Relaxed structures: R-3m RbSmO2(0001) on Cmce BaB2Se6(001)

12 cells of RbSmO2(0001) on 3 of BaB2Se6(001), with [11-20] along [1-10]; the film is strained by +3.2% and −4.8% in the plane and +0.5% along its normal. The learned potential PET-MAD placed the film on the substrate, for up to three pairs of terminations. DFT then relaxed up to 6 Å on each side of the interface, with the rest of the substrate held and the rest of the film rigid, and the same atoms of each slab alone.

The interface (24 B, 12 Ba, 72 O, 36 Rb, 72 Se and 36 Sm atoms), relaxed in r2SCAN+rVV10:
252
Lattice="6.8294 0 0 0.6461 19.0756 0 0 0 53.76" pbc="T T F"
Se 4.136 3.942 6.854
Se 6.627 10.3 6.854
Se 2.29 16.659 6.854
Se 3.715 0.757 7.219
Se 0.425 3.172 7.213
Se 6.207 7.116 7.219
Se 2.917 9.531 7.213
Se 1.869 13.474 7.219
Se 5.408 15.889 7.213
B 3.567 2.515 8.222
B 5.671 3.95 8.22
B 6.059 8.874 8.222
B 1.333 10.308 8.22
B 1.722 15.233 8.222
B 3.825 16.667 8.22
Ba 6.807 0.021 8.588
Ba 2.469 6.38 8.588
Ba 4.961 12.739 8.588
Se 1.799 2.913 9.142
Se 5.94 5.74 9.146
Se 4.29 9.272 9.142
Se 1.602 12.099 9.146
Se 6.782 15.63 9.142
Se 4.094 18.457 9.146
Se 4.979 2.708 9.749
Se 0.642 9.066 9.749
Se 3.134 15.425 9.749
Se 2.931 5.715 11.98
Se 5.423 12.073 11.98
Se 1.085 18.432 11.98
Se 1.148 2.506 12.444
Se 6.569 6.204 12.444
Se 3.64 8.864 12.444
Se 2.232 12.562 12.444
Se 6.132 15.223 12.444
Se 4.723 18.921 12.444
B 1.059 0.723 13.418
Ba 4.661 3.179 13.418
B 1.433 5.636 13.418
B 3.551 7.081 13.418
Ba 0.323 9.538 13.418
B 3.925 11.995 13.418
B 6.043 13.44 13.418
Ba 2.815 15.896 13.418
B 6.416 18.353 13.418
Se 2.752 0.155 14.393
Se 1.344 3.853 14.393
Se 5.244 6.513 14.393
Se 3.836 10.211 14.393
Se 0.906 12.872 14.393
Se 6.327 16.57 14.393
Se 6.39 0.644 14.857
Se 2.053 7.002 14.857
Se 4.544 13.361 14.857
Se 4.221 3.823 17.129
Se 6.713 10.182 17.129
Se 2.376 16.54 17.129
Se 3.512 0.673 17.593
Se 0.583 3.334 17.593
Se 6.004 7.032 17.593
Se 3.075 9.693 17.593
Se 1.667 13.39 17.593
Se 5.567 16.051 17.593
Ba 0 0 18.568
B 3.602 2.457 18.568
B 5.72 3.902 18.568
Ba 2.492 6.359 18.568
B 6.093 8.815 18.568
B 1.382 10.26 18.568
Ba 4.984 12.717 18.568
B 1.756 15.174 18.568
B 3.874 16.619 18.568
Se 1.909 3.025 19.542
Se 5.809 5.685 19.542
Se 4.4 9.383 19.542
Se 1.471 12.044 19.542
Se 6.892 15.742 19.542
Se 3.963 18.402 19.542
Se 5.1 2.535 20.006
Se 0.762 8.894 20.006
Se 3.254 15.252 20.006
Se 2.823 5.867 22.216
Se 1.038 18.574 22.231
Se 5.286 12.242 22.264
Se 1.293 2.59 22.785
Se 6.435 6.117 22.772
Se 3.746 8.974 22.779
Se 2.079 12.477 22.832
Se 6.259 15.289 22.834
Se 4.67 18.831 22.799
Ba 7.082 9.577 23.337
Ba 2.81 15.926 23.332
Ba 4.64 3.224 23.352
B 1.057 0.802 23.718
B 1.37 5.722 23.707
B 3.481 7.18 23.694
B 6.429 18.427 23.736
B 3.842 12.078 23.764
B 5.962 13.511 23.774
Se 2.669 0.081 24.744
Se 5.084 6.453 24.728
Se 1.47 3.973 24.753
Se 3.957 10.32 24.787
Se 0.724 12.756 24.799
Se 6.541 16.676 24.773
Se 1.922 7.193 25.043
Se 6.343 0.808 25.085
Se 4.396 13.539 25.118
Rb 2.283 11.634 28.02
Rb 5.689 11.594 28.026
Rb 2.422 17.963 28.042
Rb 5.843 18.006 28.049
Rb 5.496 5.225 28.054
Rb 2.077 5.25 28.063
O 0.544 10.478 29.84
O 3.955 10.48 29.84
O 0.738 16.841 29.847
O 4.15 16.84 29.848
O 0.324 4.117 29.862
O 3.745 4.117 29.857
O 5.753 13.48 29.95
O 1.906 0.763 29.959
O 5.319 0.772 29.969
O 2.129 7.122 29.965
O 5.546 7.118 29.957
O 2.339 13.486 29.957
Sm 2.007 2.896 30.947
Sm 2.224 9.26 30.935
Sm 5.639 9.258 30.939
Sm 2.426 15.617 30.946
Sm 5.842 15.614 30.933
Sm 5.421 2.899 30.958
Sm 0.618 12.472 31.143
Sm 4.033 12.473 31.144
Sm 0.408 6.116 31.159
Sm 3.824 6.116 31.156
Sm 0.827 18.831 31.155
Sm 4.24 18.829 31.156
O 0.28 1.895 32.223
O 3.689 1.896 32.224
O 0.495 8.26 32.214
O 3.912 8.259 32.213
O 0.697 14.614 32.212
O 4.116 14.614 32.211
O 2.091 4.988 32.296
O 5.505 4.991 32.301
O 2.303 11.346 32.287
O 5.717 11.347 32.288
O 2.511 17.705 32.297
O 5.926 17.703 32.291
Rb 1.965 0.76 34.318
Rb 5.38 0.76 34.318
Rb 0.366 3.94 34.318
Rb 3.78 3.94 34.318
Rb 2.181 7.119 34.318
Rb 5.595 7.119 34.318
Rb 0.581 10.298 34.318
Rb 3.996 10.298 34.318
Rb 2.396 13.477 34.318
Rb 5.811 13.477 34.318
Rb 0.796 16.657 34.318
Rb 4.211 16.657 34.318
O 2.033 2.87 36.396
O 5.448 2.87 36.396
O 0.433 6.049 36.396
O 3.848 6.049 36.396
O 2.248 9.229 36.396
O 5.663 9.229 36.396
O 0.649 12.408 36.396
O 4.064 12.408 36.396
O 2.464 15.587 36.396
O 5.878 15.587 36.396
O 0.864 18.766 36.396
O 4.279 18.766 36.396
Sm 0.293 1.82 37.587
Sm 3.708 1.82 37.587
Sm 2.108 4.999 37.587
Sm 5.523 4.999 37.587
Sm 0.508 8.179 37.587
Sm 3.923 8.179 37.587
Sm 2.323 11.358 37.587
Sm 5.738 11.358 37.587
Sm 0.724 14.537 37.587
Sm 4.138 14.537 37.587
Sm 2.539 17.716 37.587
Sm 5.953 17.716 37.587
O 1.968 0.77 38.778
O 5.383 0.77 38.778
O 0.368 3.95 38.778
O 3.783 3.95 38.778
O 2.183 7.129 38.778
O 5.598 7.129 38.778
O 0.584 10.308 38.778
O 3.998 10.308 38.778
O 2.399 13.488 38.778
O 5.814 13.488 38.778
O 0.799 16.667 38.778
O 4.214 16.667 38.778
Rb 2.037 2.88 40.854
Rb 5.452 2.88 40.854
Rb 0.437 6.059 40.854
Rb 3.852 6.059 40.854
Rb 2.252 9.239 40.854
Rb 5.667 9.239 40.854
Rb 0.653 12.418 40.854
Rb 4.067 12.418 40.854
Rb 2.468 15.597 40.854
Rb 5.883 15.597 40.854
Rb 0.868 18.776 40.854
Rb 4.283 18.776 40.854
O 0.319 1.726 42.949
O 3.733 1.726 42.949
O 2.132 4.962 42.884
O 5.546 4.962 42.884
O 0.534 8.085 42.949
O 3.949 8.085 42.949
O 2.347 11.32 42.884
O 5.762 11.32 42.884
O 0.749 14.443 42.949
O 4.164 14.443 42.949
O 2.562 17.678 42.884
O 5.977 17.678 42.884
Sm 0.397 3.876 43.977
Sm 3.812 3.876 43.977
Sm 0.612 10.234 43.977
Sm 4.027 10.234 43.977
Sm 0.828 16.593 43.977
Sm 4.242 16.593 43.977
Sm 2.002 0.748 44.154
Sm 5.416 0.748 44.154
Sm 2.217 7.107 44.154
Sm 5.632 7.107 44.154
Sm 2.433 13.465 44.154
Sm 5.847 13.465 44.154
O 2.084 2.873 45.102
O 5.499 2.873 45.102
O 2.3 9.232 45.102
O 5.714 9.232 45.102
O 2.515 15.591 45.102
O 5.93 15.591 45.102
O 0.474 5.915 45.206
O 3.889 5.915 45.206
O 0.69 12.274 45.206
O 4.104 12.274 45.206
O 0.905 18.632 45.206
O 4.32 18.632 45.206
Rb 2.166 4.762 47.015
Rb 5.58 4.762 47.015
Rb 2.381 11.121 47.015
Rb 5.795 11.121 47.015
Rb 2.596 17.479 47.015
Rb 6.011 17.479 47.015

The strained slab of R-3m RbSmO2(0001) alone (72 O, 36 Rb and 36 Sm atoms), relaxed in r2SCAN+rVV10:
144
Lattice="6.8294 0 0 0.6461 19.0756 0 0 0 32" pbc="T T F"
Rb 2.046 5.274 6.506
Rb 5.46 5.275 6.506
Rb 2.261 11.634 6.506
Rb 5.676 11.631 6.506
Rb 2.477 17.99 6.506
Rb 5.891 17.992 6.506
O 0.323 4.136 8.235
O 3.737 4.136 8.235
O 0.538 10.494 8.236
O 3.953 10.494 8.235
O 0.753 16.852 8.235
O 4.168 16.852 8.235
O 1.909 0.777 8.362
O 5.323 0.777 8.362
O 2.124 7.136 8.361
O 5.539 7.136 8.362
O 2.339 13.495 8.362
O 5.754 13.494 8.361
Sm 2 2.916 9.363
Sm 5.415 2.917 9.362
Sm 2.216 9.275 9.362
Sm 5.631 9.275 9.363
Sm 2.431 15.633 9.363
Sm 5.846 15.633 9.362
Sm 0.4 6.137 9.574
Sm 3.815 6.137 9.574
Sm 0.616 12.495 9.574
Sm 4.03 12.495 9.574
Sm 0.831 18.854 9.574
Sm 4.246 18.854 9.574
O 0.273 1.919 10.624
O 3.688 1.919 10.624
O 0.489 8.277 10.624
O 3.903 8.277 10.624
O 0.704 14.636 10.624
O 4.119 14.635 10.624
O 2.086 4.999 10.694
O 5.501 4.999 10.694
O 2.301 11.358 10.694
O 5.716 11.358 10.694
O 2.517 17.716 10.694
O 5.931 17.716 10.694
Rb 1.967 0.784 12.733
Rb 5.381 0.784 12.733
Rb 0.367 3.963 12.733
Rb 3.782 3.963 12.733
Rb 2.182 7.142 12.733
Rb 5.597 7.142 12.733
Rb 0.582 10.321 12.733
Rb 3.997 10.321 12.733
Rb 2.397 13.501 12.733
Rb 5.812 13.501 12.733
Rb 0.798 16.68 12.733
Rb 4.212 16.68 12.733
O 2.034 2.893 14.811
O 5.449 2.893 14.811
O 0.435 6.073 14.811
O 3.849 6.073 14.811
O 2.25 9.252 14.811
O 5.665 9.252 14.811
O 0.65 12.431 14.811
O 4.065 12.431 14.811
O 2.465 15.61 14.811
O 5.88 15.61 14.811
O 0.866 18.79 14.811
O 4.28 18.79 14.811
Sm 0.294 1.843 16.001
Sm 3.709 1.843 16.001
Sm 2.109 5.022 16.001
Sm 5.524 5.022 16.001
Sm 0.51 8.202 16.001
Sm 3.924 8.202 16.001
Sm 2.325 11.381 16.001
Sm 5.739 11.381 16.001
Sm 0.725 14.56 16.001
Sm 4.14 14.56 16.001
Sm 2.54 17.739 16.001
Sm 5.955 17.739 16.001
O 1.969 0.794 17.192
O 5.384 0.794 17.192
O 0.37 3.973 17.192
O 3.784 3.973 17.192
O 2.185 7.152 17.192
O 5.599 7.152 17.192
O 0.585 10.331 17.192
O 4 10.331 17.192
O 2.4 13.511 17.192
O 5.815 13.511 17.192
O 0.8 16.69 17.192
O 4.215 16.69 17.192
Rb 2.038 2.903 19.268
Rb 5.453 2.903 19.268
Rb 0.439 6.082 19.268
Rb 3.853 6.082 19.268
Rb 2.254 9.262 19.268
Rb 5.668 9.262 19.268
Rb 0.654 12.441 19.268
Rb 4.069 12.441 19.268
Rb 2.469 15.62 19.268
Rb 5.884 15.62 19.268
Rb 0.87 18.799 19.268
Rb 4.284 18.799 19.268
O 2.133 4.985 21.299
O 5.548 4.985 21.299
O 2.348 11.343 21.299
O 5.763 11.343 21.299
O 2.564 17.702 21.299
O 5.978 17.702 21.299
O 0.32 1.749 21.363
O 3.735 1.749 21.363
O 0.535 8.108 21.363
O 3.95 8.108 21.363
O 0.751 14.466 21.363
O 4.165 14.466 21.363
Sm 0.398 3.899 22.392
Sm 3.813 3.899 22.392
Sm 0.614 10.257 22.392
Sm 4.028 10.257 22.392
Sm 0.829 16.616 22.392
Sm 4.244 16.616 22.392
Sm 2.003 0.771 22.568
Sm 5.418 0.771 22.568
Sm 2.218 7.13 22.568
Sm 5.633 7.13 22.568
Sm 2.434 13.488 22.568
Sm 5.848 13.488 22.568
O 2.086 2.897 23.517
O 5.5 2.897 23.517
O 2.301 9.255 23.517
O 5.716 9.255 23.517
O 2.516 15.614 23.517
O 5.931 15.614 23.517
O 0.476 5.938 23.62
O 3.89 5.938 23.62
O 0.691 12.297 23.62
O 4.106 12.297 23.62
O 0.906 18.655 23.62
O 4.321 18.655 23.62
Rb 2.167 4.785 25.43
Rb 5.582 4.785 25.43
Rb 2.382 11.144 25.43
Rb 5.797 11.144 25.43
Rb 2.598 17.502 25.43
Rb 6.012 17.502 25.43
